Relaxed crystal structures

Tl2ZrF6 (P-3m1), relaxed in r2SCAN:
{"group": "P-3m1", "cell": {"a": 6.12, "c": 4.807}, "sites": [["Zr", "1a", 0, 0, 0], ["Tl", "2d", "1/3", "2/3", 0.6648], ["F", "6i", 0.1582, 0.8418, 0.2336]]}

Lu2ZrO3F4 (Aem2), relaxed in r2SCAN:
{"group": "Aem2", "cell": {"a": 5.19, "b": 16.417, "c": 5.384}, "sites": [["Zr", "4c", 0.1978, 0.25, 0], ["Lu", "8d", 0.2137, 0.082, 0.4374], ["O", "4a", 0, 0, 0.1778], ["O", "8d", -0.042, 0.1725, 0.2259], ["F", "4b", 0.5, 0, 0.2755], ["F", "8d", 0.3996, 0.13, 0.0618], ["F", "4c", 0.4185, 0.25, 0.347]]}

Lu2ZrO3F4 (C2), relaxed in r2SCAN:
{"group": "C2", "cell": {"a": 16.391, "b": 5.466, "c": 5.142, "beta": 88.98}, "sites": [["Zr", "4c", 0.0856, 0.4374, 0.1932], ["Lu", "4c", 0.2491, 0.0032, 0.2134], ["Lu", "4c", 0.4115, 0.4361, 0.2139], ["O", "2a", 0, 0.1811, 0], ["O", "2a", 0, 0.6567, 0], ["O", "4c", 0.1644, 0.2341, -0.0399], ["O", "4c", 0.3375, 0.2156, -0.0566], ["F", "2b", 0, 0.3539, 0.5], ["F", "2b", 0, 0.8422, 0.5], ["F", "4c", 0.127, 0.1145, 0.4168], ["F", "4c", 0.3713, 0.082, 0.4401], ["F", "4c", 0.2597, 0.3823, 0.3777]]}

Lu2ZrO3F4 (Cm), relaxed in r2SCAN:
{"group": "Cm", "cell": {"a": 5.447, "b": 16.428, "c": 5.144, "beta": 89.39}, "sites": [["Lu", "2a", 0, 0, 0.213], ["Lu", "2a", 0.5045, 0, 0.7863], ["Zr", "4b", 0.437, 0.1623, 0.1974], ["Lu", "4b", 0.9378, 0.1639, 0.7901], ["O", "4b", 0.1637, 0.2513, 0.0157], ["O", "4b", 0.2341, 0.0874, 0.9555], ["O", "4b", 0.7157, 0.086, 0.0517], ["F", "4b", 0.3496, 0.2449, 0.5], ["F", "4b", 0.0999, 0.1224, 0.4147], ["F", "4b", 0.6, 0.1216, 0.5565], ["F", "2a", 0.3751, 0, 0.3836], ["F", "2a", 0.8886, 0, 0.6271]]}
